Relaxed point defects in Bi2ZrO5 (Pnma)

Each is one defect in a periodic cell, named by the atoms that it adds and removes. Nearby atoms may have rearranged, and its site needn't be the most stable one. Unless it was free, the lattice is the bulk crystal's, which may come from another functional.

One interstitial Co atom (Bi32CoO80Zr16, charge +1, atomic moments summing to 2 μB), loosely relaxed in r2SCAN:
129
Lattice="0 0 -12.5603 9.943 6.8454 -6.2801 9.943 -6.8454 -6.2801" pbc="T T T"
Bi 16.646 -0.177 -22.005
O 14.826 1.767 -21.467
O 19 -0.245 -21.029
O 14.117 -3.188 -19.874
O 16.958 1.71 -19.901
O 16.748 -1.659 -19.754
O 14.053 -0.197 -19.829
O 14.053 3.643 -19.757
Zr 14.88 1.7 -19.243
Bi 18.094 0.091 -18.868
Bi 11.705 -0.131 -18.839
Bi 11.62 -3.527 -18.719
Bi 11.63 3.26 -18.699
Zr 14.937 -1.703 -18.469
O 10.031 -1.834 -18.332
O 10.029 5.091 -18.329
O 13.049 1.621 -17.984
O 15.778 0.204 -17.9
O 12.865 -1.727 -17.834
O 7.884 -1.733 -16.754
O 7.863 5.11 -16.773
O 10.708 0.152 -16.723
O 8.087 1.576 -16.654
O 10.733 3.135 -16.691
O 8.111 -5.234 -16.61
O 10.826 -3.674 -16.64
O 14.992 -1.718 -16.251
Zr 9.941 -1.74 -16.097
Zr 9.912 5.066 -16.084
Bi 6.687 -3.615 -15.897
Bi 6.67 3.264 -15.91
Bi 6.667 -0.211 -15.688
Bi 16.668 -0.113 -15.722
Bi 13.215 0.017 -15.672
Bi 13.141 3.368 -15.562
Bi 13.11 -3.326 -15.518
Zr 9.928 -5.201 -15.307
Zr 9.893 1.633 -15.327
O 4.892 1.734 -15.311
O 14.799 1.71 -15.19
O 9.093 -3.264 -14.769
O 11.758 -1.671 -14.845
O 8.974 3.54 -14.832
O 12 -5.141 -14.656
O 9.066 -0.25 -14.716
O 19.037 -0.169 -14.728
O 11.97 1.648 -14.697
O 11.552 4.818 -14.703
O 7.031 1.719 -13.682
O 4.122 -0.206 -13.646
O 14.054 -0.222 -13.56
O 16.945 1.711 -13.625
O 13.984 -3.208 -13.47
O 16.736 -1.628 -13.467
O 14.018 3.612 -13.518
O 6.812 -1.665 -13.403
Zr 4.969 1.724 -13.184
O 9.869 -5.17 -13.094
O 9.838 1.707 -13.111
Zr 14.876 1.697 -12.948
Bi 8.191 3.5 -12.759
Bi 8.216 -3.329 -12.725
Bi 8.214 0.101 -12.56
Bi 18.135 0.215 -12.571
Bi 1.723 -0.17 -12.543
Bi 11.675 -0.009 -12.516
Bi 11.666 -3.46 -12.428
Bi 11.654 3.422 -12.423
Zr 4.99 -1.683 -12.161
Zr 14.921 -1.682 -12.191
O 9.967 -1.669 -12.039
O 10.045 5.108 -12.022
O 3.205 1.686 -11.846
O 5.723 0.278 -11.678
O 13.098 1.629 -11.679
O 5.845 3.206 -11.664
O 5.822 -3.637 -11.642
O 15.758 0.209 -11.598
O 2.92 -1.677 -11.505
O 12.836 -1.691 -11.518
Co 4.543 1.316 -10.54
O 7.911 5.176 -10.484
O 10.787 -3.597 -10.387
O 7.883 -1.734 -10.428
O 10.814 0.244 -10.4
O 8.1 -5.19 -10.316
O 0.89 0.111 -10.343
O 8.146 1.697 -10.281
O 10.816 3.257 -10.319
O 14.991 -1.759 -9.981
O 5.073 -1.741 -9.952
Zr 9.975 -1.675 -9.833
Zr 9.965 5.162 -9.804
Bi 6.644 -3.568 -9.607
Bi 6.772 3.337 -9.585
Bi 13.185 0.165 -9.416
Bi 13.157 -3.25 -9.318
Bi 6.85 -0.259 -9.168
Bi 3.079 -0.216 -9.19
Bi 13.185 3.572 -9.244
Zr 9.913 1.718 -9.051
Zr 9.904 -5.116 -9.041
O 5.026 1.877 -8.836
O 11.776 -1.64 -8.561
O 9.105 -3.192 -8.503
O 9.076 -0.198 -8.473
O 9.085 3.668 -8.483
O 11.767 5.244 -8.525
O 11.981 -5.119 -8.419
O 12.001 1.714 -8.368
O 7.06 1.69 -7.266
O 6.785 -1.61 -7.247
O 4.23 -0.184 -7.228
O 9.834 -5.056 -6.803
O 9.868 1.765 -6.801
Zr 4.954 1.722 -6.646
Bi 8.224 -3.214 -6.486
Bi 8.214 3.652 -6.453
Bi 1.647 -0.01 -6.189
Bi 8.254 0.289 -6.099
Zr 4.986 -1.688 -5.889
O 5.82 -3.623 -5.38
O 3.102 1.696 -5.434
O 5.832 3.233 -5.397
O 2.923 -1.698 -5.264
O 5.846 0.195 -5.273
O 0.827 0.235 -4.139
O 5.044 -1.768 -3.672
Bi 3.208 0.13 -3.139

One interstitial Co atom (Bi32CoO80Zr16, charge -1), loosely relaxed in r2SCAN:
129
Lattice="0 0 -12.5603 9.943 6.8454 -6.2801 9.943 -6.8454 -6.2801" pbc="T T T"
Bi 16.622 -0.035 -22.051
O 14.828 1.704 -21.418
O 19.039 -0.229 -21.02
O 16.481 -1.335 -19.888
O 16.955 1.712 -19.853
O 14.062 -3.224 -19.811
O 13.932 -0.176 -19.781
O 13.94 3.594 -19.776
Zr 14.849 1.707 -19.217
Bi 18.112 -0.018 -18.985
Bi 11.665 -0.015 -18.772
Bi 11.664 3.409 -18.755
Bi 11.66 -3.444 -18.725
Zr 14.901 -1.679 -18.499
O 10.001 -1.749 -18.294
O 9.999 5.151 -18.293
O 13.02 1.7 -17.981
O 12.845 -1.715 -17.814
O 15.67 0.242 -17.828
O 7.883 -1.701 -16.726
O 10.827 0.196 -16.7
O 10.833 3.223 -16.688
O 7.885 5.109 -16.719
O 8.18 -5.132 -16.595
O 10.825 -3.627 -16.643
O 8.078 1.703 -16.575
O 14.988 -1.737 -16.25
Zr 9.968 -1.69 -16.094
Zr 9.967 5.109 -16.092
Bi 6.684 -3.421 -15.793
Bi 6.691 -0.002 -15.793
Bi 16.637 0.014 -15.806
Bi 6.697 3.385 -15.802
Bi 13.216 0.004 -15.658
Bi 13.163 -3.417 -15.589
Bi 13.215 3.437 -15.642
Zr 9.901 -5.136 -15.336
Zr 9.978 1.705 -15.35
O 4.871 1.709 -15.204
O 14.87 1.715 -15.185
O 11.805 -1.689 -14.854
O 11.805 5.127 -14.852
O 9.174 -0.159 -14.785
O 12.074 1.71 -14.75
O 9.177 3.566 -14.783
O 11.997 -5.136 -14.652
O 9.091 -3.2 -14.747
O 19.042 -0.2 -14.739
O 6.977 1.719 -13.703
O 6.545 -2.066 -13.604
O 14.069 -0.223 -13.559
O 16.98 1.712 -13.621
O 14.064 3.645 -13.553
O 14.081 -3.224 -13.534
O 4.119 -0.203 -13.54
O 16.759 -1.715 -13.427
O 9.826 -5.135 -13.103
O 10.203 1.696 -13.134
Zr 4.943 1.708 -12.987
Zr 14.888 1.71 -12.963
Bi 8.163 -3.401 -12.716
Bi 8.111 -0.032 -12.7
Bi 8.11 3.464 -12.704
Bi 18.14 0.023 -12.644
Bi 1.716 -0.009 -12.459
Bi 11.702 -0.038 -12.525
Bi 11.698 3.452 -12.51
Bi 11.628 -3.436 -12.44
Zr 4.959 -1.742 -12.221
Zr 14.933 -1.7 -12.182
O 10.06 -1.707 -11.997
O 10.06 5.138 -11.994
O 13.078 1.709 -11.75
O 3.13 1.697 -11.717
O 5.738 -3.663 -11.556
O 5.87 0.18 -11.643
O 15.753 0.21 -11.642
O 5.873 3.243 -11.642
O 12.886 -1.769 -11.512
O 2.902 -1.706 -11.535
Co 9.288 1.714 -11.487
O 7.884 -1.686 -10.463
O 7.884 5.116 -10.46
O 10.797 -3.633 -10.369
O 0.874 0.199 -10.373
O 10.773 0.26 -10.384
O 10.786 3.175 -10.377
O 8.075 -5.138 -10.278
O 5.045 -1.69 -9.97
O 8.091 1.708 -10.02
O 14.989 -1.664 -9.948
Zr 9.954 -1.688 -9.815
Zr 9.955 5.125 -9.813
Bi 6.691 -3.448 -9.538
Bi 6.644 -0.044 -9.491
Bi 6.643 3.452 -9.5
Bi 13.171 -3.408 -9.341
Bi 3.218 0.01 -9.321
Bi 13.178 0.011 -9.337
Bi 13.175 3.434 -9.325
Zr 9.908 -5.131 -9.025
O 4.912 1.715 -8.907
Zr 9.947 1.713 -8.897
O 11.797 -1.698 -8.599
O 11.799 5.134 -8.597
O 9.094 -3.214 -8.471
O 11.99 -5.129 -8.388
O 9.158 -0.227 -8.39
O 9.154 3.656 -8.401
O 12.006 1.716 -8.334
O 4.14 -0.198 -7.259
O 7.013 1.713 -7.277
O 6.813 -1.676 -7.151
O 9.863 -5.122 -6.803
Zr 4.938 1.712 -6.663
O 9.847 1.722 -6.719
Bi 8.202 -3.404 -6.384
Bi 8.209 3.456 -6.363
Bi 8.204 0.008 -6.348
Bi 1.687 0.006 -6.171
Zr 4.989 -1.716 -5.903
O 5.813 -3.624 -5.369
O 3.114 1.707 -5.411
O 5.794 0.204 -5.294
O 5.794 3.227 -5.299
O 2.94 -1.663 -5.236
O 0.851 0.221 -4.093
O 5.05 -1.747 -3.672
Bi 3.226 0.011 -3.071

One interstitial Co atom (Bi32CoO80Zr16, atomic moments summing to 1 μB), loosely relaxed in r2SCAN:
129
Lattice="0 0 -12.5603 9.943 6.8454 -6.2801 9.943 -6.8454 -6.2801" pbc="T T T"
Bi 16.657 0.096 -22.077
O 14.826 1.694 -21.417
O 19.049 -0.198 -21.002
O 14.078 -3.271 -19.792
O 14.045 -0.255 -19.809
O 16.957 1.649 -19.845
O 16.706 -1.646 -19.727
O 13.922 3.538 -19.737
Zr 14.862 1.65 -19.209
Bi 18.183 -0.007 -18.921
Bi 11.653 -0.114 -18.793
Bi 11.677 -3.536 -18.676
Bi 11.667 3.326 -18.7
Zr 14.93 -1.746 -18.456
O 10.023 -1.735 -18.291
O 10.019 5.146 -18.283
O 13.044 1.619 -17.938
O 12.868 -1.736 -17.792
O 15.7 0.158 -17.829
O 7.86 5.192 -16.77
O 7.911 -1.665 -16.693
O 10.83 0.224 -16.716
O 8.166 -5.18 -16.588
O 10.812 -3.605 -16.616
O 8.076 1.742 -16.556
O 10.818 3.259 -16.622
O 15.017 -1.828 -16.219
Zr 9.982 -1.668 -16.085
Zr 9.958 5.179 -16.091
Bi 6.681 -3.307 -15.777
Bi 16.671 -0.103 -15.762
Bi 6.658 0.096 -15.778
Bi 6.705 3.505 -15.82
Bi 13.22 0.2 -15.743
Bi 13.209 3.606 -15.578
Bi 13.203 -3.25 -15.526
Zr 9.941 1.769 -15.377
Zr 9.92 -5.114 -15.32
O 4.906 1.651 -15.168
O 14.865 1.766 -15.173
O 11.798 -1.595 -14.794
O 8.981 3.691 -14.843
O 11.787 5.199 -14.831
O 9.078 -3.2 -14.733
O 19.046 -0.208 -14.727
O 9.256 -0.131 -14.747
O 12.044 1.699 -14.707
O 11.994 -5.124 -14.638
O 6.527 -2.129 -13.611
O 7.037 1.727 -13.626
O 16.987 1.735 -13.617
O 14.08 -3.173 -13.49
O 4.11 -0.251 -13.514
O 14.06 -0.179 -13.538
O 14.067 3.693 -13.52
O 16.761 -1.666 -13.43
O 10.011 2.039 -13.247
O 9.837 -5.115 -13.081
Zr 4.975 1.652 -12.956
Zr 14.892 1.751 -12.945
Bi 8.155 -3.455 -12.692
Bi 8.198 -0.171 -12.739
Bi 11.778 -0.11 -12.652
Bi 8.145 3.484 -12.747
Bi 18.165 0.084 -12.619
Bi 1.733 -0.088 -12.479
Bi 11.75 3.446 -12.453
Bi 11.621 -3.479 -12.407
Zr 4.961 -1.784 -12.202
Zr 14.95 -1.659 -12.169
O 10.066 -1.758 -12.004
O 10.06 5.123 -12.011
O 3.148 1.653 -11.678
O 13.091 1.686 -11.743
O 5.76 -3.719 -11.561
O 5.867 0.117 -11.634
O 15.785 0.265 -11.615
Co 9.602 1.416 -11.554
O 5.869 3.168 -11.624
O 2.907 -1.734 -11.505
O 12.861 -1.695 -11.539
O 7.901 -1.692 -10.467
O 0.879 0.232 -10.384
O 10.801 3.172 -10.367
O 7.905 5.119 -10.444
O 8.087 -5.205 -10.271
O 10.817 -3.647 -10.348
O 10.724 0.237 -10.286
O 8.182 1.646 -10.14
O 14.955 -1.631 -9.957
O 5.057 -1.76 -9.944
Zr 9.969 -1.699 -9.801
Zr 9.971 5.117 -9.806
Bi 6.673 -3.55 -9.541
Bi 6.707 -0.127 -9.497
Bi 6.682 3.336 -9.542
Bi 13.208 -0.019 -9.355
Bi 3.246 0.172 -9.351
Bi 13.189 -3.437 -9.295
Bi 13.163 3.391 -9.276
Zr 9.924 -5.148 -9.017
O 4.896 1.794 -8.894
Zr 9.934 1.687 -8.84
O 11.815 -1.723 -8.585
O 11.792 5.119 -8.554
O 9.097 -3.221 -8.478
O 12.006 -5.142 -8.369
O 9.143 3.637 -8.406
O 9.106 -0.234 -8.344
O 12.005 1.721 -8.314
O 4.145 -0.153 -7.256
O 7.029 1.736 -7.284
O 6.821 -1.637 -7.14
O 9.872 -5.109 -6.8
O 9.868 1.712 -6.694
Zr 4.947 1.75 -6.659
Bi 8.215 -3.345 -6.408
Bi 8.195 3.525 -6.381
Bi 8.193 0.061 -6.303
Bi 1.752 -0.01 -6.194
Zr 5.013 -1.671 -5.892
O 5.824 -3.576 -5.371
O 3.138 1.7 -5.397
O 5.81 0.257 -5.284
O 5.826 3.276 -5.32
O 2.961 -1.624 -5.214
O 0.868 0.197 -4.082
O 5.084 -1.701 -3.665
Bi 3.22 -0.015 -3.061

One interstitial Co atom (Bi32CoO80Zr16, charge +2, atomic moments summing to 2.9 μB), loosely relaxed in r2SCAN:
129
Lattice="0 0 -12.5603 9.943 6.8454 -6.2801 9.943 -6.8454 -6.2801" pbc="T T T"
Bi 16.661 -0.013 -22.092
O 14.842 1.7 -21.447
O 19.049 -0.221 -21.014
O 16.974 1.694 -19.872
O 14.067 -3.24 -19.779
O 14.072 -0.234 -19.826
O 14.072 3.622 -19.809
O 16.741 -1.696 -19.74
Zr 14.889 1.69 -19.228
Bi 18.196 0.018 -18.94
Bi 11.681 -3.49 -18.693
Bi 11.657 -0.068 -18.747
Bi 11.668 3.38 -18.71
Zr 14.908 -1.723 -18.445
O 10.029 -1.748 -18.287
O 10.03 5.115 -18.282
O 13.074 1.672 -17.974
O 15.736 0.184 -17.872
O 12.87 -1.721 -17.786
O 7.885 -1.728 -16.745
O 10.802 0.188 -16.665
O 7.884 5.126 -16.745
O 8.127 -5.155 -16.582
O 10.818 -3.644 -16.631
O 10.811 3.205 -16.64
O 8.069 1.689 -16.547
O 15.004 -1.765 -16.227
Zr 9.969 -1.726 -16.086
Zr 9.967 5.122 -16.085
Bi 6.726 -3.459 -15.841
Bi 6.674 -0.02 -15.793
Bi 16.666 -0.013 -15.809
Bi 6.679 3.387 -15.827
Bi 13.216 0.038 -15.694
Bi 13.215 3.444 -15.651
Bi 13.192 -3.388 -15.552
Zr 9.926 1.693 -15.354
Zr 9.937 -5.15 -15.323
O 4.899 1.698 -15.169
O 14.871 1.722 -15.186
O 11.804 -1.65 -14.821
O 9.077 -0.233 -14.769
O 19.038 -0.205 -14.759
O 9.068 3.615 -14.778
O 11.801 5.09 -14.813
O 9.1 -3.24 -14.737
O 12.046 1.695 -14.711
O 11.996 -5.144 -14.634
O 7.035 1.704 -13.619
O 16.997 1.713 -13.635
O 14.077 -3.213 -13.504
O 6.807 -1.747 -13.453
O 4.127 -0.222 -13.518
O 14.054 -0.212 -13.546
O 14.047 3.646 -13.539
O 16.764 -1.7 -13.424
O 9.997 1.688 -13.194
O 9.853 -5.151 -13.073
Zr 4.964 1.689 -12.952
Zr 14.913 1.714 -12.966
Bi 8.094 3.539 -12.769
Bi 8.246 -3.487 -12.671
Bi 8.127 -0.166 -12.74
Bi 18.17 0.053 -12.67
Bi 11.816 -0.063 -12.633
Bi 11.797 3.515 -12.598
Bi 11.676 -3.424 -12.422
Bi 1.738 -0.041 -12.438
Zr 4.972 -1.723 -12.165
Zr 14.955 -1.698 -12.177
O 10.023 -1.724 -12.028
O 10.039 5.161 -12.021
O 13.072 1.712 -11.8
O 3.143 1.67 -11.685
O 5.807 -3.637 -11.604
O 5.876 0.178 -11.62
O 15.781 0.222 -11.623
O 5.894 3.218 -11.628
O 2.931 -1.72 -11.504
O 12.874 -1.712 -11.531
Co 9.63 1.731 -11.372
O 7.897 -1.671 -10.466
O 7.898 5.094 -10.462
O 10.816 -3.619 -10.365
O 0.873 0.191 -10.369
O 10.646 0.307 -10.396
O 10.652 3.124 -10.414
O 8.104 -5.154 -10.315
O 8.146 1.697 -10.176
O 14.974 -1.664 -9.953
O 5.064 -1.705 -9.945
Zr 9.969 -1.683 -9.816
Zr 9.971 5.121 -9.812
Bi 6.712 -3.465 -9.552
Bi 6.688 -0.053 -9.486
Bi 6.686 3.422 -9.507
Bi 13.181 -3.414 -9.295
Bi 3.244 0.023 -9.292
Bi 13.232 -0.005 -9.334
Bi 13.236 3.436 -9.31
Zr 9.935 -5.134 -9.031
O 4.89 1.722 -8.884
Zr 9.964 1.702 -8.736
O 11.794 -1.663 -8.605
O 11.795 5.095 -8.611
O 9.091 -3.208 -8.498
O 12.006 -5.131 -8.376
O 9.136 3.629 -8.373
O 9.13 -0.207 -8.349
O 12.005 1.715 -8.323
O 7.042 1.711 -7.282
O 4.141 -0.197 -7.229
O 6.816 -1.668 -7.148
O 9.88 -5.116 -6.818
Zr 4.958 1.716 -6.662
O 9.901 1.718 -6.629
Bi 8.238 -3.381 -6.428
Bi 8.178 0.017 -6.3
Bi 8.197 3.495 -6.339
Bi 1.733 0.027 -6.156
Zr 5.012 -1.706 -5.895
O 5.834 -3.629 -5.356
O 3.142 1.718 -5.392
O 5.819 0.203 -5.296
O 5.818 3.233 -5.315
O 2.934 -1.706 -5.249
O 0.87 0.212 -4.085
O 5.034 -1.753 -3.668
Bi 3.235 0.002 -3.037

One interstitial Fe atom (Bi32FeO80Zr16, charge +2, atomic moments summing to 3.8 μB), loosely relaxed in r2SCAN:
129
Lattice="0 0 -12.5603 9.943 6.8454 -6.2801 9.943 -6.8454 -6.2801" pbc="T T T"
Bi 16.678 -0.281 -21.837
O 14.798 1.809 -21.442
O 18.984 -0.198 -20.912
O 16.978 1.726 -19.864
O 14.05 -3.133 -19.845
O 16.714 -1.571 -19.812
O 14.098 -0.143 -19.805
O 14.065 3.685 -19.748
Zr 14.89 1.752 -19.227
Bi 11.849 -3.202 -19.009
Bi 11.659 0.09 -18.753
Bi 18.1 0.22 -18.721
Bi 11.652 3.42 -18.66
Zr 14.955 -1.631 -18.459
O 10.065 -1.747 -18.277
O 10.02 5.11 -18.287
O 13.077 1.711 -17.959
O 15.794 0.24 -17.852
O 12.89 -1.678 -17.836
Fe 10.257 -5.066 -17.715
O 7.902 -1.768 -16.722
O 10.801 0.222 -16.659
O 7.891 5.155 -16.724
O 8.35 -5.114 -16.646
O 8.115 1.608 -16.596
O 10.835 3.238 -16.616
O 10.803 -3.667 -16.508
O 14.98 -1.718 -16.236
Zr 9.983 -1.714 -16.073
Zr 9.968 5.178 -16.109
Bi 6.753 -3.64 -15.911
Bi 6.711 3.178 -15.889
Bi 6.73 -0.235 -15.677
Bi 16.624 -0.12 -15.707
Bi 13.163 -3.393 -15.563
Bi 13.184 0.037 -15.626
Bi 13.175 3.45 -15.516
Zr 9.928 1.692 -15.307
O 14.821 1.707 -15.168
O 4.897 1.764 -15.207
Zr 9.893 -5.148 -15.011
O 11.796 -1.685 -14.842
O 18.994 -0.249 -14.782
O 9.092 3.641 -14.811
O 11.78 5.204 -14.82
O 9.1 -3.193 -14.666
O 9.099 -0.198 -14.724
O 11.989 -5.144 -14.557
O 11.993 1.701 -14.634
O 7.025 1.734 -13.633
O 16.951 1.681 -13.624
O 14.042 -3.264 -13.502
O 16.737 -1.714 -13.465
O 14.039 -0.253 -13.544
O 4.117 -0.194 -13.542
O 14.038 3.584 -13.473
O 6.794 -1.599 -13.442
O 9.84 1.791 -13.074
Zr 4.922 1.741 -12.953
Zr 14.892 1.651 -12.952
O 9.853 -5.101 -12.907
Bi 1.957 -0.158 -12.901
Bi 8.246 3.631 -12.782
Bi 8.187 -3.175 -12.666
Bi 18.025 -0.048 -12.61
Bi 11.663 -0.162 -12.491
Bi 8.197 0.235 -12.543
Bi 11.645 -3.583 -12.382
Bi 11.668 3.225 -12.343
Zr 14.934 -1.729 -12.19
Zr 5.013 -1.659 -12.148
O 10.03 -1.774 -12.006
O 10.035 5.042 -12.041
O 3.1 1.758 -11.848
O 5.816 3.268 -11.675
O 5.825 -3.593 -11.617
O 15.788 0.154 -11.648
O 5.827 0.263 -11.592
O 13.092 1.581 -11.63
O 2.925 -1.676 -11.546
O 12.873 -1.739 -11.496
O 7.872 -1.718 -10.465
O 7.874 5.116 -10.486
O 10.793 0.183 -10.388
O 8.069 -5.2 -10.321
O 10.802 -3.647 -10.345
O 0.816 0.28 -10.254
O 8.106 1.649 -10.328
O 10.796 3.201 -10.317
O 5.032 -1.686 -9.947
O 15.004 -1.74 -9.925
Zr 9.948 -1.718 -9.795
Zr 9.947 5.131 -9.798
Bi 6.667 -3.515 -9.579
Bi 6.676 3.319 -9.625
Bi 6.673 -0.083 -9.452
Bi 13.272 -3.179 -9.396
Bi 3.199 0.042 -9.403
Bi 13.215 0.25 -9.381
Bi 13.252 3.66 -9.222
Zr 9.907 -5.184 -9.1
Zr 9.926 1.678 -9.031
O 4.9 1.699 -8.908
O 9.06 -3.244 -8.526
O 11.789 -1.731 -8.516
O 9.07 3.59 -8.472
O 11.759 5.246 -8.491
O 11.996 -5.205 -8.447
O 9.099 -0.225 -8.432
O 11.968 1.698 -8.342
O 4.097 -0.243 -7.277
O 7.02 1.668 -7.302
O 6.783 -1.676 -7.181
O 9.806 -5.176 -6.934
O 9.842 1.706 -6.771
Zr 4.942 1.659 -6.695
Bi 8.147 -3.314 -6.502
Bi 8.234 3.448 -6.438
Bi 1.686 -0.238 -6.311
Bi 8.212 0.054 -6.307
Zr 4.984 -1.73 -5.904
O 5.874 -3.668 -5.386
O 5.762 0.158 -5.288
O 3.141 1.609 -5.347
O 5.796 3.186 -5.348
O 2.923 -1.722 -5.227
O 0.834 0.169 -4.159
O 5.084 -1.838 -3.66
Bi 3.296 0.313 -3.387

One interstitial Fe atom (Bi32FeO80Zr16, charge +4, atomic moments summing to 3.9 μB), loosely relaxed in r2SCAN:
129
Lattice="0 0 -12.5603 9.943 6.8454 -6.2801 9.943 -6.8454 -6.2801" pbc="T T T"
Bi 16.679 -0.072 -22.016
O 14.837 1.792 -21.488
O 18.994 -0.216 -20.906
O 14.036 -3.144 -19.854
O 16.963 1.729 -19.873
O 14.1 -0.104 -19.797
O 14.122 3.682 -19.803
O 16.754 -1.619 -19.666
Bi 11.705 -2.917 -19.235
Zr 14.914 1.768 -19.217
Bi 18.059 0.121 -18.789
Bi 11.697 0.229 -18.717
Bi 11.633 3.45 -18.658
Zr 14.938 -1.639 -18.46
O 10.04 -1.665 -18.357
O 10.014 5.108 -18.317
O 12.84 -1.635 -17.891
O 13.094 1.78 -17.91
O 15.798 0.254 -17.839
Fe 11.081 -5.144 -17.707
O 7.902 -1.707 -16.754
O 7.894 5.161 -16.734
O 10.635 -3.683 -16.621
O 10.778 0.232 -16.645
O 8.091 1.642 -16.561
O 10.809 3.243 -16.62
O 8.057 -5.188 -16.462
O 14.943 -1.656 -16.243
Zr 9.952 -1.691 -16.07
Zr 9.943 5.154 -16.081
Bi 6.751 3.32 -15.863
Bi 6.696 -3.498 -15.814
Bi 6.719 -0.085 -15.783
Bi 16.582 -0.036 -15.714
Bi 13.184 -3.434 -15.586
Bi 13.181 -0.018 -15.583
Bi 13.18 3.405 -15.53
Zr 9.926 1.701 -15.3
O 4.859 1.792 -15.264
O 14.875 1.676 -15.18
Zr 9.796 -5.125 -15.092
O 11.778 -1.724 -14.865
O 9.057 3.634 -14.784
O 11.76 5.175 -14.808
O 11.954 -5.105 -14.66
O 9.052 -3.167 -14.686
O 9.076 -0.195 -14.723
O 19.141 -0.235 -14.687
O 12.001 1.715 -14.626
O 14.085 -3.275 -13.553
O 6.948 1.717 -13.635
O 17.004 1.668 -13.584
O 14.09 -0.255 -13.545
O 4.133 -0.18 -13.547
O 14.071 3.544 -13.488
O 16.79 -1.713 -13.436
O 6.818 -1.628 -13.387
Bi 1.962 -0.307 -13.132
O 9.839 1.753 -13.094
O 9.849 -5.088 -12.977
Zr 14.94 1.642 -12.907
Zr 4.897 1.747 -12.941
Bi 8.222 3.561 -12.722
Bi 8.188 -3.246 -12.625
Bi 18.223 -0.085 -12.625
Bi 8.17 0.155 -12.626
Bi 11.647 -0.203 -12.468
Bi 11.624 -3.625 -12.426
Bi 11.688 3.169 -12.369
Zr 14.966 -1.742 -12.216
O 10.007 -1.761 -12.051
Zr 5.01 -1.667 -12.146
O 9.989 5.026 -12.109
O 3.026 1.719 -11.731
O 5.824 -3.589 -11.571
O 2.921 -1.712 -11.59
O 15.748 0.149 -11.567
O 5.796 0.26 -11.579
O 13.103 1.585 -11.609
O 5.748 3.251 -11.625
O 12.871 -1.774 -11.523
O 7.889 5.128 -10.461
O 10.745 -3.659 -10.384
O 7.891 -1.755 -10.442
O 10.792 0.153 -10.396
O 10.756 3.197 -10.357
O 0.689 0.289 -10.303
O 8.07 1.687 -10.292
O 8.061 -5.166 -10.227
O 14.978 -1.803 -9.96
O 5.008 -1.671 -9.93
Zr 9.924 -1.73 -9.813
Zr 9.927 5.109 -9.827
Bi 6.692 3.372 -9.591
Bi 6.661 -3.477 -9.513
Bi 13.35 -3.2 -9.453
Bi 6.698 -0.017 -9.494
Bi 3.288 -0.018 -9.37
Bi 13.24 0.26 -9.389
Bi 13.279 3.638 -9.272
Zr 9.925 -5.167 -9.086
Zr 9.929 1.693 -9.036
O 4.892 1.67 -8.95
O 11.976 -5.301 -8.472
O 11.784 -1.69 -8.505
O 9.088 -0.225 -8.464
O 9.06 3.585 -8.47
O 11.755 5.137 -8.528
O 9.188 -3.257 -8.393
O 11.984 1.699 -8.363
O 4.132 -0.243 -7.296
O 7.014 1.663 -7.347
O 6.83 -1.746 -7.132
O 9.849 1.692 -6.79
O 9.929 -5.168 -6.678
Zr 4.974 1.667 -6.708
Bi 8.188 -3.448 -6.375
Bi 1.595 -0.31 -6.375
Bi 8.24 -0.047 -6.383
Bi 8.196 3.399 -6.426
Zr 4.996 -1.761 -5.932
O 5.847 3.186 -5.366
O 5.866 -3.672 -5.334
O 2.886 -1.745 -5.293
O 5.737 0.172 -5.291
O 3.17 1.677 -5.348
O 0.79 0.142 -4.207
O 5.02 -1.79 -3.705
Bi 3.328 0.344 -3.529
